Relaxed structures from a DFT study of interstitial O near the interface of amorphous HfO2 on amorphous InGaZn4O7

They can include metastable forms and reference structures, such as a clean host or a free molecule. Learned potentials proposed many of the starting structures, and made any amorphous part.

A periodic cell (Ga11Hf40In11O158Zn44), relaxed in r2SCAN:
264
Lattice="11 0 0 0 11 0 0 0 26.5684" pbc="T T T"
O 4.401 8.598 0.143
O 10.945 7.112 0.563
O 2.945 6.471 0.676
In 1.441 2.522 0.844
O 6.765 8.957 0.933
O 9.708 9.49 0.876
Zn 0.136 10.788 1.048
Zn 7.336 7.1 1.118
O 6.166 5.544 1.316
Zn 5.899 1.781 1.442
O 1.873 9.974 1.383
O 1.269 4.481 1.478
Zn 2.859 8.365 1.457
O 5.165 10.971 1.514
In 7.984 10.502 1.602
O 10.838 1.571 2.021
Zn 4.425 6.025 1.987
Zn 3.314 0.064 2.132
Zn 10.153 7.926 2.183
O 7.791 1.447 2.292
O 2.607 1.857 2.466
Zn 5.52 9.14 2.517
O 5.38 3.243 2.564
O 8.879 4.138 2.673
Zn 6.905 4.367 2.708
Ga 9.283 2.375 2.768
O 8.408 7.267 2.78
O 4.217 7.808 2.886
Zn 1.464 5.202 3.209
O 3.447 5.42 3.604
O 0.101 6.531 3.649
O 7.02 9.972 3.582
Zn 0.968 1.85 3.716
In 3.715 3.217 3.73
O 10.236 9.196 3.901
O 3.954 10.61 4
In 9.022 5.729 4.121
Zn 5.755 0.227 4.412
O 1.698 3.54 4.412
O 9.937 1.903 4.505
Zn 8.188 8.727 4.472
O 7.067 4.905 4.621
Ga 3.583 7.043 4.632
O 2.171 8.388 4.553
Zn 10.114 10.968 4.696
Ga 0.39 7.984 4.763
O 5.015 2.077 5.02
O 1.226 0.308 5.095
Ga 2.715 10.059 5.174
Zn 6.354 3.379 5.479
O 8.262 7.226 5.659
O 5.031 7.405 5.714
Zn 1.031 4.715 5.874
O 10.028 4.989 5.858
Zn 9.539 3.091 6.105
Zn 6.507 6.173 6.105
O 8.841 10.425 6.064
O 2.367 6.127 6.187
O 5.967 10.86 6.411
O 0.082 7.987 6.572
Ga 1.132 1.361 6.653
O 7.743 2.444 6.715
Zn 4.634 1.341 6.759
Zn 5.298 8.974 6.835
Ga 7.653 0.534 6.936
O 0.447 3.031 6.885
O 5.316 4.522 6.855
O 3.267 9.508 6.887
In 9.44 6.607 7.317
Zn 10.151 9.62 7.311
O 2.813 1.133 7.364
Zn 3.696 5.37 7.452
Zn 1.989 7.731 7.528
O 0.014 0.355 7.729
O 7.585 5.597 7.947
In 6.515 3.718 8.419
O 6.252 8.366 8.432
O 5.154 2.062 8.494
Ga 2.69 10.505 8.485
Zn 0.664 3.986 8.645
O 10.693 5.664 8.719
O 3.457 6.949 8.732
O 9.329 8.464 8.693
O 7.707 0.315 8.754
O 1.448 9.167 8.836
O 2.611 4.22 8.877
Zn 3.28 2.427 9.234
Ga 0.251 0.975 9.465
Zn 5.765 0.614 9.583
In 6.757 6.514 9.639
O 4.217 10.289 9.622
O 10.784 2.687 9.749
Zn 4.561 8.34 9.674
O 2.065 0.835 9.814
In 7.658 9.407 9.836
O 5.308 5.017 10.054
In 10.856 8.973 10.181
O 7.241 3.174 10.331
In 3.272 5.641 10.412
Zn 8.248 1.427 10.482
Ga 10.312 5.986 10.473
O 10.129 10.969 10.49
O 8.453 6.053 10.883
O 0.566 7.23 11.017
O 6.261 8.095 10.954
O 6.878 0.085 11.089
O 4.027 2.198 11.088
Zn 5.555 3.454 11.388
In 3.423 0.087 11.533
O 3.752 7.465 11.538
O 8.992 8.828 11.454
Zn 10.919 2.768 11.68
Zn 8.513 4.198 11.676
O 10.588 4.686 11.722
O 9.068 2.288 12.033
O 1.677 10.005 12.015
O 2.465 4.764 12.145
Zn 2.025 8.131 12.107
Zn 9.608 10.486 12.31
Zn 2.742 2.746 12.474
Zn 8.254 7.359 12.505
Ga 5.205 8.069 12.598
O 4.888 9.931 12.68
O 0.98 1.936 13.008
Zn 6.6 10.894 13.021
Zn 0.734 5.489 13.055
O 5.089 4.059 13.214
O 6.494 6.972 13.392
O 3.616 0.977 13.515
O 8.455 0.341 13.556
O 8.227 4.178 13.664
O 1.537 7.172 13.71
Zn 1.187 10.89 13.745
O 6.49 1.857 13.796
Ga 8.386 2.251 13.815
Zn 3.477 5.01 13.846
O 9.467 6.713 13.904
O 10.425 9.825 13.949
Zn 6.51 5.063 13.966
Zn 10.813 7.996 14.308
O 2.849 3.184 14.443
O 7.023 9.425 14.362
O 4.483 8.14 14.61
Zn 4.165 10.27 14.593
Hf 4.772 2.272 14.726
O 0.074 4.528 14.658
Hf 0.894 2.695 15.023
O 2.299 9.728 14.952
O 9.706 2.145 15.241
Hf 9.275 5.239 15.305
Hf 8.733 10.186 15.285
Hf 2.591 7.702 15.446
Hf 6.478 7.791 15.526
O 1.043 0.796 15.564
O 3.051 5.741 15.557
O 7.219 5.887 15.634
O 4.848 0.657 15.988
O 5.018 3.767 16.105
O 8.462 8.281 16.124
O 0.658 7.914 16.15
O 7.691 0.528 16.407
O 8.155 3.859 16.36
O 10.238 9.997 16.614
O 1.754 3.276 16.818
Hf 1.306 10.249 16.865
O 5.336 6.567 17.041
O 5.878 9.089 17
Hf 8.805 2.126 17.184
Hf 3.329 4.579 17.216
O 9.802 6.012 17.162
O 2.892 8.733 17.233
Hf 6.579 4.741 17.405
Hf 10.078 8.011 17.439
Hf 5.927 0.045 17.633
O 1.952 0.668 18.078
O 10.266 3.507 18.128
Hf 4.465 7.918 18.221
O 10.188 1.019 18.287
O 7.25 2.804 18.328
O 2.972 6.203 18.395
Hf 0.916 2.273 18.541
O 4.882 4.25 18.555
O 0.309 9.37 18.65
O 7.661 5.819 18.798
O 7.525 0.216 18.949
O 8.76 8.62 18.927
O 4.759 9.892 18.937
O 5.113 1.47 19.21
O 2.334 3.768 19.222
Hf 9.563 5.107 19.199
O 0.309 6.826 19.379
Hf 9.392 10.566 19.537
O 5.627 7.41 19.853
Hf 4.204 3.196 20.123
Hf 1.851 5.644 20.127
Hf 7.212 1.955 20.257
Hf 7.663 7.647 20.298
O 8.631 3.622 20.396
Hf 1.064 8.727 20.37
O 0.639 1.967 20.545
Hf 4.366 10.941 20.546
O 2.402 10.273 20.562
O 2.753 7.545 20.675
O 8.986 1.097 20.805
O 10.943 4.642 20.757
O 8.986 6.377 20.972
O 5.922 3.359 21.128
O 10.888 10.311 21.056
O 3.341 1.625 21.201
O 3.592 4.966 21.221
O 8.363 9.492 21.29
O 6.187 0.478 21.404
Hf 9.998 2.712 21.572
Hf 4.697 7.351 21.689
Hf 1.588 0.67 21.851
O 4.717 9.417 21.894
O 10.969 7.959 22.079
O 6.719 7.958 22.17
O 1.414 5.905 22.342
Hf 10.238 5.867 22.488
O 5.783 5.848 22.647
O 7.907 2.506 22.707
Hf 6.612 10.013 22.7
Hf 9.896 9.834 22.847
O 10.839 1.119 22.956
O 1.762 3.231 22.971
Hf 6.566 4.027 22.972
O 1.647 9.705 23.032
O 10.326 3.904 23.213
Hf 2.978 4.658 23.171
O 3.586 7.241 23.386
O 8.301 5.441 23.485
Hf 1.558 7.692 23.466
O 4.648 3.455 23.637
O 8.295 10.851 23.569
O 2.355 0.971 23.806
O 8.853 8.224 23.78
Hf 7.116 7.053 24.102
O 5.742 0.581 24.225
Hf 0.561 2.441 24.483
O 10.978 6.7 24.497
O 6.071 8.867 24.508
Hf 7.765 1.465 24.662
Hf 4.067 1.857 24.848
O 10.781 9.658 24.752
Zn 9.15 4.096 24.896
O 2.476 5.643 24.888
O 7.185 3.541 24.992
Hf 1.843 10.405 25.042
O 9.55 2.087 25.129
O 5.604 6.088 25.261
O 2.154 8.38 25.293
Hf 3.915 7.133 25.496
O 2.42 2.884 25.598
O 0.006 4.078 25.746
Hf 9.852 8.084 25.651
O 3.682 0.005 25.759
O 8.179 7.001 25.924
O 0.809 0.877 26.052
Hf 5.571 10.157 26.061
O 7.299 0.347 26.317
Zn 5.914 4.386 26.276
O 5.137 2.582 26.376
Hf 1.087 5.643 26.407

A periodic cell (Ga11Hf40In11O158Zn44, charge -2), relaxed in r2SCAN:
264
Lattice="11 0 0 0 11 0 0 0 26.5684" pbc="T T T"
O 4.397 8.585 0.153
O 10.946 7.098 0.56
O 2.944 6.461 0.685
In 1.464 2.5 0.839
O 6.777 8.943 0.925
O 9.717 9.48 0.864
Zn 7.349 7.08 1.116
Zn 0.153 10.769 1.051
O 6.179 5.525 1.32
Zn 5.907 1.759 1.426
O 1.275 4.46 1.472
Zn 2.869 8.349 1.478
O 1.871 9.949 1.452
O 5.167 10.949 1.521
In 7.993 10.485 1.597
O 10.855 1.56 2.007
Zn 4.443 6.015 1.985
Zn 3.324 0.045 2.153
Zn 10.159 7.915 2.182
O 7.811 1.426 2.297
O 2.624 1.845 2.467
O 5.388 3.222 2.544
Zn 5.544 9.121 2.522
O 8.888 4.116 2.684
Zn 6.908 4.341 2.723
Ga 9.302 2.354 2.772
O 8.423 7.248 2.771
O 4.239 7.793 2.895
Zn 1.485 5.185 3.201
O 3.465 5.406 3.598
O 0.122 6.513 3.642
O 7.038 9.96 3.584
Zn 0.987 1.838 3.709
In 3.747 3.206 3.736
O 10.261 9.181 3.889
O 3.973 10.607 4.017
In 9.022 5.724 4.121
Zn 5.778 0.235 4.403
O 1.724 3.527 4.404
O 9.986 1.879 4.497
O 2.191 8.379 4.543
Zn 8.22 8.763 4.533
O 7.071 4.89 4.628
Ga 3.593 7.02 4.643
Zn 10.154 10.945 4.718
Ga 0.411 7.967 4.752
O 5.046 2.081 5.024
O 1.243 0.291 5.095
Ga 2.732 10.045 5.182
Zn 6.412 3.359 5.548
O 8.28 7.217 5.658
O 5.046 7.383 5.72
O 10.046 4.98 5.845
Zn 1.05 4.717 5.858
Zn 9.57 3.079 6.104
Zn 6.525 6.15 6.121
O 8.874 10.35 6.06
O 2.389 6.12 6.167
O 5.99 10.847 6.394
Ga 1.151 1.369 6.641
O 7.807 2.376 6.629
O 0.101 7.967 6.56
Zn 4.659 1.334 6.755
Zn 5.307 8.971 6.819
Ga 7.694 0.502 6.908
O 0.49 3.048 6.875
O 5.31 4.508 6.864
O 3.275 9.484 6.889
O 2.828 1.103 7.335
In 9.454 6.605 7.317
Zn 10.224 9.608 7.37
Zn 3.712 5.407 7.47
Zn 1.968 7.734 7.546
O 10.966 0.42 7.697
O 7.603 5.583 7.933
O 6.272 8.397 8.409
O 5.15 2.041 8.495
Ga 2.689 10.507 8.477
In 6.366 3.795 8.565
Zn 0.712 4.004 8.639
O 7.724 0.318 8.726
O 10.736 5.677 8.697
O 3.405 6.973 8.742
O 9.369 8.458 8.731
O 1.36 9.237 8.77
O 2.654 4.21 8.886
Zn 3.302 2.418 9.272
Ga 0.238 1.009 9.441
Zn 5.762 0.574 9.563
In 6.812 6.585 9.603
O 4.193 10.275 9.618
O 10.8 2.725 9.732
Zn 4.574 8.332 9.666
O 2.054 0.854 9.793
In 7.698 9.438 9.839
O 5.342 5.137 9.936
In 10.906 9.04 10.284
O 7.178 3.159 10.411
In 3.345 5.606 10.434
Ga 10.336 6.014 10.446
O 10.112 0.023 10.484
Zn 8.253 1.437 10.461
O 8.481 6.09 10.854
O 6.272 8.14 10.928
O 0.583 7.242 11.016
O 6.883 0.099 11.071
O 4.045 2.152 11.111
O 3.781 7.426 11.536
O 9.009 8.875 11.473
In 3.392 0.066 11.556
Zn 10.928 2.797 11.668
Zn 8.511 4.234 11.658
O 10.575 4.711 11.702
Zn 5.725 2.986 11.762
O 1.617 9.959 11.94
O 9.08 2.313 12.003
O 2.442 4.761 12.135
Zn 2.068 8.102 12.108
Zn 9.548 10.575 12.324
Zn 2.711 2.752 12.469
Zn 8.29 7.384 12.498
Ga 5.224 8.074 12.584
O 4.811 9.885 12.664
O 0.961 1.936 13.001
Zn 0.707 5.509 13.045
Zn 6.533 10.916 13.008
O 5.037 4.128 13.262
O 6.536 7 13.357
O 3.614 1.003 13.504
O 6.388 1.948 13.54
O 8.426 0.407 13.612
O 8.203 4.187 13.652
O 1.544 7.174 13.715
Zn 1.129 10.87 13.726
Ga 8.388 2.27 13.771
Zn 3.409 5.045 13.865
Zn 6.495 5.108 13.942
O 9.481 6.697 13.896
O 10.391 9.816 13.936
Zn 10.812 8.002 14.305
O 6.974 9.45 14.377
O 2.828 3.216 14.468
O 4.486 8.07 14.612
Zn 4.145 10.315 14.581
Hf 4.714 2.312 14.696
O 0.081 4.549 14.656
O 2.296 9.746 14.948
Hf 0.889 2.702 15.016
O 9.691 2.241 15.242
Hf 9.268 5.222 15.297
Hf 8.707 10.195 15.262
Hf 2.603 7.729 15.438
Hf 6.457 7.805 15.505
O 0.987 0.814 15.575
O 3.007 5.756 15.605
O 7.204 5.901 15.62
O 4.875 0.704 15.969
O 4.996 3.769 16.133
O 8.451 8.28 16.102
O 0.648 7.959 16.15
O 7.683 0.559 16.401
O 8.12 3.884 16.378
O 10.187 10.022 16.63
O 1.738 3.272 16.84
Hf 1.266 10.256 16.839
O 5.867 9.1 16.995
O 5.335 6.567 17.059
Hf 8.803 2.148 17.172
Hf 3.31 4.574 17.224
O 9.794 6.02 17.152
O 2.882 8.726 17.242
Hf 6.553 4.76 17.401
Hf 10.045 8.027 17.408
Hf 5.924 0.059 17.62
O 1.93 0.65 18.082
O 10.26 3.524 18.13
Hf 4.458 7.923 18.217
O 10.167 1.039 18.296
O 7.247 2.792 18.335
O 2.974 6.194 18.433
Hf 0.908 2.261 18.532
O 4.875 4.257 18.577
O 0.282 9.365 18.647
O 7.654 5.825 18.808
O 8.745 8.612 18.923
O 4.754 9.896 18.931
O 7.51 0.195 18.951
O 5.105 1.467 19.212
O 2.327 3.755 19.242
Hf 9.558 5.112 19.195
O 0.313 6.814 19.401
Hf 9.387 10.565 19.517
O 5.614 7.412 19.86
Hf 4.203 3.19 20.126
Hf 1.85 5.632 20.139
Hf 7.209 1.947 20.254
Hf 7.654 7.638 20.294
O 8.623 3.619 20.403
Hf 1.049 8.714 20.36
O 0.632 1.958 20.547
Hf 4.359 10.93 20.543
O 2.395 10.259 20.553
O 2.734 7.536 20.711
O 8.979 1.083 20.804
O 10.93 4.632 20.764
O 8.984 6.378 20.971
O 10.879 10.298 21.05
O 5.92 3.346 21.138
O 3.335 1.611 21.201
O 3.593 4.96 21.237
O 8.355 9.48 21.292
O 6.178 0.466 21.403
Hf 9.989 2.7 21.567
Hf 4.69 7.335 21.694
Hf 1.582 0.657 21.839
O 4.707 9.406 21.895
O 10.961 7.949 22.081
O 6.709 7.949 22.174
O 1.408 5.885 22.355
Hf 10.229 5.849 22.484
O 7.901 2.49 22.711
O 5.774 5.836 22.656
Hf 6.599 10.005 22.704
Hf 9.879 9.826 22.834
O 10.835 1.098 22.953
O 1.756 3.218 22.969
Hf 6.573 4.016 22.982
O 1.659 9.688 23.02
O 10.315 3.886 23.215
Hf 2.975 4.638 23.179
O 3.585 7.232 23.397
O 8.295 5.439 23.467
Hf 1.556 7.681 23.456
O 4.648 3.439 23.64
O 8.284 10.839 23.573
O 2.352 0.957 23.795
O 8.844 8.218 23.783
Hf 7.111 7.037 24.099
O 5.735 0.559 24.226
Hf 0.55 2.424 24.479
O 10.978 6.688 24.496
O 6.062 8.851 24.515
Hf 7.773 1.467 24.663
O 10.782 9.641 24.736
Hf 4.07 1.838 24.848
Zn 9.152 4.095 24.91
O 2.482 5.625 24.9
O 7.19 3.538 24.994
Hf 1.841 10.391 25.018
O 9.557 2.052 25.132
O 5.6 6.077 25.269
O 2.148 8.368 25.29
Hf 3.913 7.124 25.501
O 2.41 2.87 25.585
Hf 9.853 8.07 25.642
O 0.001 4.069 25.745
O 3.674 10.981 25.757
O 8.188 6.976 25.918
O 0.822 0.851 26.053
Hf 5.568 10.143 26.067
O 7.287 0.35 26.325
Zn 5.91 4.361 26.283
O 5.112 2.559 26.372
Hf 1.086 5.628 26.407

A periodic cell (Ga11Hf40In11O158Zn44, charge -2), relaxed in r2SCAN:
264
Lattice="11 0 0 0 11 0 0 0 26.5684" pbc="T T T"
O 4.374 8.611 0.187
O 10.97 7.117 0.577
O 2.947 6.475 0.68
In 1.47 2.504 0.838
O 6.778 8.939 0.926
O 9.717 9.484 0.891
Zn 0.155 10.773 1.041
Zn 7.365 7.078 1.121
O 6.185 5.53 1.33
Zn 5.931 1.765 1.419
O 1.285 4.464 1.465
Zn 2.857 8.346 1.508
O 1.857 9.947 1.487
In 7.993 10.48 1.613
O 5.178 10.957 1.551
O 10.86 1.561 2.013
Zn 4.438 6.005 1.98
Zn 3.326 0.039 2.151
Zn 10.168 7.916 2.195
O 7.811 1.412 2.343
O 2.635 1.844 2.459
O 5.397 3.22 2.543
Zn 5.551 9.093 2.528
O 8.897 4.099 2.693
Zn 6.918 4.339 2.72
Ga 9.309 2.339 2.793
O 8.435 7.233 2.782
O 4.243 7.771 2.907
Zn 1.482 5.149 3.213
O 3.464 5.382 3.597
O 7.05 9.926 3.589
Zn 1.001 1.818 3.701
In 3.757 3.19 3.736
O 0.126 6.476 3.656
O 10.282 9.149 3.906
O 3.981 10.578 4.008
In 9.035 5.703 4.13
Zn 5.787 0.213 4.376
O 1.734 3.496 4.431
O 9.999 1.853 4.515
O 2.199 8.339 4.546
Zn 8.236 8.738 4.549
O 7.08 4.87 4.632
Ga 3.603 6.988 4.649
Zn 10.187 10.915 4.731
Ga 0.421 7.926 4.766
O 5.062 2.052 5.011
O 1.274 0.275 5.077
Ga 2.743 10.008 5.169
Zn 6.417 3.336 5.531
O 8.287 7.184 5.674
O 5.054 7.348 5.726
Zn 1.058 4.683 5.898
O 10.055 4.944 5.855
Zn 9.584 3.049 6.117
Zn 6.533 6.12 6.125
O 8.9 10.309 6.06
O 2.405 6.082 6.189
O 6.003 10.807 6.37
Ga 1.192 1.358 6.617
O 0.115 7.915 6.572
Zn 4.692 1.299 6.743
O 7.809 2.359 6.65
Zn 5.313 8.939 6.816
Ga 7.708 0.465 6.877
O 0.5 3.014 6.923
O 5.33 4.463 6.877
O 3.28 9.457 6.881
O 2.864 1.092 7.335
In 9.47 6.565 7.33
Zn 10.259 9.562 7.393
Zn 3.724 5.342 7.48
Zn 1.987 7.667 7.571
O 0.021 0.376 7.651
O 7.619 5.529 7.946
O 6.274 8.341 8.406
O 5.214 1.995 8.491
In 6.464 3.714 8.534
Ga 2.674 10.461 8.459
O 7.721 0.256 8.682
Zn 0.673 3.905 8.73
O 10.731 5.595 8.705
O 9.401 8.39 8.736
O 3.444 6.895 8.767
O 1.372 9.167 8.778
O 2.628 4.156 8.895
Zn 3.326 2.369 9.207
Ga 0.23 0.981 9.399
Zn 5.771 0.455 9.495
In 6.779 6.518 9.602
O 4.177 10.228 9.597
Zn 4.574 8.289 9.684
O 2.039 0.82 9.76
O 10.678 2.644 9.813
In 7.74 9.353 9.794
O 5.388 4.985 9.975
In 10.939 9.013 10.345
Zn 8.278 1.355 10.41
O 7.351 3.114 10.423
Ga 10.333 5.95 10.446
O 10.088 10.954 10.351
In 3.37 5.501 10.455
O 8.487 6.129 10.842
O 6.275 8.067 10.933
O 4.03 2.145 11.044
O 0.571 7.165 11.029
O 6.91 10.973 10.992
In 3.342 0.061 11.526
O 3.804 7.322 11.538
O 9.016 8.938 11.5
Zn 8.472 4.271 11.609
Zn 5.725 2.931 11.659
O 10.506 4.588 11.691
Zn 10.682 2.637 11.806
O 1.573 9.904 11.889
Zn 2.107 8.057 12.057
O 2.423 4.742 12.182
O 9.007 1.649 12.301
Zn 9.442 10.732 12.26
Zn 2.743 2.728 12.442
Zn 8.334 7.432 12.498
Ga 5.213 8.019 12.589
O 4.729 9.809 12.57
Zn 6.426 10.766 12.847
O 0.988 1.905 12.989
Zn 0.61 5.537 13.048
O 6.348 1.697 13.215
O 5.115 4.082 13.207
O 6.594 7.038 13.41
O 3.656 0.988 13.455
O 8.248 4.144 13.515
O 1.53 7.223 13.678
Zn 1.081 10.961 13.697
O 9.656 6.725 13.771
O 10.286 9.995 13.828
Zn 3.485 5.01 13.884
Zn 6.566 5.1 13.85
Ga 8.002 2.336 13.971
Zn 10.85 8.169 14.247
O 7.177 9.602 14.217
O 2.934 3.174 14.436
Zn 4.085 10.339 14.541
O 10.998 4.414 14.638
O 4.527 8.152 14.565
Hf 4.908 2.291 14.732
O 2.196 9.816 14.915
O 9.21 1.389 15.047
Hf 1.116 2.778 15.007
Hf 8.774 10.246 15.3
Hf 9.355 5.42 15.375
Hf 2.614 7.764 15.391
O 6.779 2.702 15.493
Hf 6.494 7.755 15.533
O 2.895 5.787 15.557
O 7.263 5.771 15.587
O 0.907 0.952 15.66
O 4.828 0.642 15.972
O 4.756 3.919 16.052
O 0.669 7.866 16.1
O 8.504 8.224 16.056
O 8.706 3.849 16.345
O 10.313 9.942 16.535
O 7.682 0.237 16.657
O 1.761 3.373 16.863
O 5.258 6.646 16.854
Hf 1.337 10.338 16.868
Hf 8.808 1.992 17.048
O 5.91 9.098 16.965
Hf 6.586 4.297 17.083
O 9.896 6.064 17.237
O 2.924 8.779 17.177
Hf 3.3 4.697 17.253
Hf 10.166 8.059 17.458
Hf 5.911 0.044 17.643
O 1.992 0.723 18.101
O 10.152 0.965 18.239
O 7.254 2.587 18.191
O 10.255 3.425 18.242
Hf 4.508 7.927 18.161
Hf 0.924 2.324 18.544
O 4.905 4.167 18.479
O 7.549 5.426 18.492
O 3.066 6.302 18.523
O 0.362 9.439 18.627
O 8.788 8.643 18.919
O 4.735 9.886 18.941
O 7.419 0.1 19.134
Hf 9.36 5.013 19.114
O 5.112 1.478 19.241
O 2.304 3.841 19.262
O 0.425 6.973 19.422
Hf 9.368 10.606 19.539
O 5.679 7.456 19.852
Hf 4.202 3.237 20.094
Hf 1.821 5.701 20.177
Hf 7.167 1.908 20.252
O 8.525 3.583 20.406
Hf 7.66 7.837 20.379
Hf 1.049 8.769 20.389
O 0.602 2.001 20.546
Hf 4.351 10.956 20.544
O 2.394 10.317 20.574
O 10.838 4.703 20.747
O 8.962 1.109 20.821
O 8.883 6.394 20.829
O 2.691 7.584 20.865
O 5.902 3.358 21.131
O 10.848 10.329 21.057
O 3.319 1.662 21.167
O 3.61 5.012 21.239
O 8.356 9.526 21.343
O 6.13 0.526 21.489
Hf 9.95 2.735 21.565
Hf 4.694 7.349 21.687
Hf 1.576 0.72 21.832
O 4.699 9.43 21.903
O 10.907 7.942 22.079
O 6.691 8.006 22.235
O 1.38 5.864 22.353
Hf 10.183 5.884 22.393
O 7.905 2.514 22.744
O 5.78 5.864 22.669
Hf 6.547 10.068 22.79
Hf 9.9 9.873 22.887
O 10.828 1.135 22.965
O 1.762 3.216 22.966
Hf 6.566 4.037 22.956
O 1.541 9.707 23.002
O 10.306 3.922 23.205
Hf 2.98 4.648 23.173
O 8.302 5.499 23.403
O 3.602 7.234 23.398
Hf 1.564 7.676 23.414
O 4.652 3.453 23.641
O 8.281 10.882 23.6
O 2.391 0.944 23.771
O 8.83 8.274 23.826
Hf 7.108 7.06 24.122
O 5.727 0.553 24.259
Hf 0.535 2.467 24.481
O 0.002 6.734 24.504
O 6.025 8.861 24.563
Hf 7.777 1.512 24.694
O 10.761 9.699 24.8
Hf 4.063 1.857 24.857
Zn 9.154 4.157 24.888
O 2.495 5.642 24.893
O 7.206 3.602 24.988
Hf 1.827 10.412 24.999
O 9.555 2.088 25.155
O 2.168 8.403 25.241
O 5.603 6.111 25.29
Hf 3.916 7.162 25.5
O 2.408 2.889 25.576
O 10.998 4.107 25.732
Hf 9.865 8.08 25.652
O 3.654 0.013 25.79
O 8.212 6.951 25.925
O 0.827 0.878 26.052
Hf 5.549 10.167 26.108
Zn 5.918 4.387 26.281
O 7.274 0.388 26.359
O 5.137 2.574 26.364
Hf 1.097 5.649 26.402
